Relaxed structures: P-3m1 PtSe2(0001) on R-3m Sb(0001)

4 cells of PtSe2(0001) on 3 of Sb(0001), with [2-1-10] along [10-10]; the film is strained by +0.5% and +0.5% in the plane and −0.8% along its normal. The learned potential PET-MAD placed the film on the substrate, for up to three pairs of terminations. DFT then relaxed up to 6 Å on each side of the interface, with the rest of the substrate held and the rest of the film rigid, and the same atoms of each slab alone.

The interface (12 Pt, 24 Sb and 24 Se atoms), relaxed in r2SCAN+rVV10:
60
Lattice="0 7.4992 0 -6.4945 -3.7496 0 0 0 43.2" pbc="T T F"
Sb -6.494 -3.745 7.08
Sb -4.329 0.005 7.08
Sb -2.164 3.755 7.08
Sb -4.327 -2.495 8.582
Sb -6.492 1.255 8.582
Sb -2.162 1.255 8.582
Sb -6.49 -1.246 10.901
Sb -2.16 -1.246 10.901
Sb -4.325 2.503 10.901
Sb -4.33 0 12.391
Sb 0 0 12.391
Sb -2.165 3.75 12.391
Sb -4.33 -2.5 14.653
Sb -2.165 1.25 14.653
Sb 0 4.999 14.653
Sb -2.169 -1.248 16.153
Sb -4.334 2.501 16.154
Sb -0.003 2.502 16.154
Sb -6.486 3.751 18.347
Sb -4.33 -0.001 18.502
Sb -2.165 3.75 18.511
Sb -4.397 -2.529 19.97
Sb -2.099 1.204 19.958
Sb -6.491 1.328 19.964
Se -6.41 -0.032 23.024
Se -3.178 1.895 23.027
Se -6.404 3.745 23.008
Se -3.127 5.625 23.021
Pt -4.237 -0.004 24.313
Pt -0.999 1.863 24.324
Pt -4.244 3.759 24.326
Pt -0.979 5.617 24.324
Se -5.333 -1.863 25.606
Se -2.077 -0.021 25.605
Se -5.303 1.874 25.605
Se -2.075 3.746 25.606
Se -6.404 -0.007 28.256
Se -3.157 1.868 28.256
Se -6.404 3.743 28.256
Se -3.157 5.618 28.256
Pt -4.239 -0.007 29.548
Pt -0.992 1.868 29.548
Pt -4.239 3.743 29.548
Pt -0.992 5.618 29.548
Se -5.321 -1.881 30.84
Se -2.074 -0.007 30.84
Se -5.321 1.868 30.84
Se -2.074 3.743 30.84
Se -6.401 -0.013 33.533
Se -3.153 1.862 33.533
Se -6.401 3.737 33.533
Se -3.153 5.612 33.533
Pt -4.235 -0.012 34.81
Pt -0.988 1.863 34.81
Pt -4.235 3.738 34.81
Pt -0.988 5.612 34.81
Se -5.318 -1.887 36.105
Se -2.071 -0.013 36.105
Se -5.318 1.862 36.105
Se -2.071 3.737 36.105

The strained slab of P-3m1 PtSe2(0001) alone (12 Pt and 24 Se atoms), relaxed in r2SCAN+rVV10:
36
Lattice="0 7.4992 0 -6.4945 -3.7496 0 0 0 26.88" pbc="T T F"
Se -6.396 -0.008 6.884
Se -3.148 1.867 6.884
Se -6.394 3.742 6.884
Se -3.148 5.618 6.883
Pt -4.231 -0.007 8.181
Pt -0.983 1.866 8.18
Pt -4.229 3.742 8.179
Pt -0.983 5.617 8.18
Se -5.312 -1.882 9.457
Se -2.066 -0.009 9.457
Se -5.313 1.869 9.457
Se -2.065 3.741 9.456
Se -6.396 -0.002 12.147
Se -3.149 1.872 12.147
Se -6.396 3.747 12.147
Se -3.149 5.622 12.147
Pt -4.231 -0.002 13.439
Pt -0.984 1.872 13.439
Pt -4.231 3.747 13.439
Pt -0.984 5.622 13.439
Se -5.314 -1.877 14.731
Se -2.067 -0.002 14.731
Se -5.314 1.872 14.731
Se -2.067 3.747 14.731
Se -6.393 -0.008 17.425
Se -3.146 1.866 17.425
Se -6.393 3.741 17.425
Se -3.146 5.616 17.425
Pt -4.227 -0.008 18.701
Pt -0.98 1.867 18.701
Pt -4.227 3.742 18.701
Pt -0.98 5.617 18.701
Se -5.31 -1.883 19.997
Se -2.063 -0.008 19.997
Se -5.31 1.866 19.997
Se -2.063 3.741 19.997
